Relaxed structures: Fr2AsCl5

Biaxial strain was applied to Fr2AsCl5 in the (001) plane. Positive strain is tensile. Indices refer to the conventional cell of the ordered crystal (I4mm). The atoms and the rest of the lattice relaxed, so that the only stress is the imposed one.

Fr2AsCl5 (I4mm), relaxed in r2SCAN+SOC:
{"group": "I4mm", "cell": {"a": 7.854, "c": 9.557}, "sites": [["As", "2a", 0, 0, 0.7581], ["Cl", "2a", 0, 0, 0.9896], ["Cl", "8c", 0.2255, 0.2255, 0.7496], ["Fr", "4b", 0, 0.5, 0.4996]]}

Fr2AsCl5 (I4mm), -0.75% biaxial strain in the (001) plane, relaxed in r2SCAN:
{"group": "I4mm", "cell": {"a": 7.8, "c": 9.64}, "sites": [["As", "2a", 0, 0, 0.7583], ["Cl", "2a", 0, 0, 0.9879], ["Cl", "8c", 0.2269, 0.2269, 0.7499], ["Fr", "4b", 0, 0.5, 0.4997]]}

Fr2AsCl5 (I4mm), -0.75% biaxial strain in the (001) plane, relaxed in PBEsol:
{"group": "I4mm", "cell": {"a": 7.695, "c": 9.477}, "sites": [["As", "2a", 0, 0, 0.7586], ["Cl", "2a", 0, 0, 0.9929], ["Cl", "8c", 0.2282, 0.2282, 0.749], ["Fr", "4b", 0, 0.5, 0.4988]]}

Fr2AsCl5 (I4mm), -0.75% biaxial strain in the (001) plane, relaxed in r2SCAN+SOC:
{"group": "I4mm", "cell": {"a": 7.795, "c": 9.629}, "sites": [["As", "2a", 0, 0, 0.758], ["Cl", "2a", 0, 0, 0.988], ["Cl", "8c", 0.227, 0.227, 0.7499], ["Fr", "4b", 0, 0.5, 0.4998]]}

Fr2AsCl5 (I4mm), +0.75% biaxial strain in the (001) plane, relaxed in r2SCAN:
{"group": "I4mm", "cell": {"a": 7.918, "c": 9.497}, "sites": [["As", "2a", 0, 0, 0.7583], ["Cl", "2a", 0, 0, 0.9911], ["Cl", "8c", 0.2238, 0.2238, 0.7493], ["Fr", "4b", 0, 0.5, 0.4993]]}

Fr2AsCl5 (I4mm), +0.75% biaxial strain in the (001) plane, relaxed in PBEsol:
{"group": "I4mm", "cell": {"a": 7.811, "c": 9.348}, "sites": [["As", "2a", 0, 0, 0.7587], ["Cl", "2a", 0, 0, 0.996], ["Cl", "8c", 0.225, 0.225, 0.7484], ["Fr", "4b", 0, 0.5, 0.4984]]}

Fr2AsCl5 (I4mm), +0.75% biaxial strain in the (001) plane, relaxed in r2SCAN+SOC:
{"group": "I4mm", "cell": {"a": 7.913, "c": 9.487}, "sites": [["As", "2a", 0, 0, 0.7581], ["Cl", "2a", 0, 0, 0.9912], ["Cl", "8c", 0.2239, 0.2239, 0.7493], ["Fr", "4b", 0, 0.5, 0.4994]]}

Fr2AsCl5 (I4mm), +1.5% biaxial strain in the (001) plane, relaxed in r2SCAN:
{"group": "I4mm", "cell": {"a": 7.977, "c": 9.426}, "sites": [["As", "2a", 0, 0, 0.7584], ["Cl", "2a", 0, 0, 0.9927], ["Cl", "8c", 0.2223, 0.2223, 0.7489], ["Fr", "4b", 0, 0.5, 0.4991]]}

Fr2AsCl5 (I4mm), +1.5% biaxial strain in the (001) plane, relaxed in PBEsol:
{"group": "I4mm", "cell": {"a": 7.869, "c": 9.283}, "sites": [["As", "2a", 0, 0, 0.7588], ["Cl", "2a", 0, 0, 0.9977], ["Cl", "8c", 0.2234, 0.2234, 0.7481], ["Fr", "4b", 0, 0.5, 0.4982]]}

Fr2AsCl5 (I4mm), +1.5% biaxial strain in the (001) plane, relaxed in r2SCAN+SOC:
{"group": "I4mm", "cell": {"a": 7.972, "c": 9.415}, "sites": [["As", "2a", 0, 0, 0.7582], ["Cl", "2a", 0, 0, 0.9928], ["Cl", "8c", 0.2224, 0.2224, 0.7489], ["Fr", "4b", 0, 0.5, 0.4992]]}

Fr2AsCl5 (I4mm), +1.5% biaxial strain in the (001) plane, other dimensions held, relaxed in r2SCAN:
{"group": "I4mm", "cell": {"a": 7.977, "c": 9.566}, "sites": [["As", "2a", 0, 0, 0.7588], ["Cl", "2a", 0, 0, 0.99], ["Cl", "8c", 0.2223, 0.2223, 0.7494], ["Fr", "4b", 0, 0.5, 0.4994]]}

Fr2AsCl5 (I4mm), +1.5% biaxial strain in the (001) plane, other dimensions held, relaxed in PBEsol:
{"group": "I4mm", "cell": {"a": 7.869, "c": 9.417}, "sites": [["As", "2a", 0, 0, 0.759], ["Cl", "2a", 0, 0, 0.9948], ["Cl", "8c", 0.2234, 0.2234, 0.7485], ["Fr", "4b", 0, 0.5, 0.4986]]}

Fr2AsCl5 (I4mm), +1.5% biaxial strain in the (001) plane, other dimensions held, relaxed in r2SCAN+SOC:
{"group": "I4mm", "cell": {"a": 7.972, "c": 9.558}, "sites": [["As", "2a", 0, 0, 0.7586], ["Cl", "2a", 0, 0, 0.99], ["Cl", "8c", 0.2224, 0.2224, 0.7494], ["Fr", "4b", 0, 0.5, 0.4995]]}
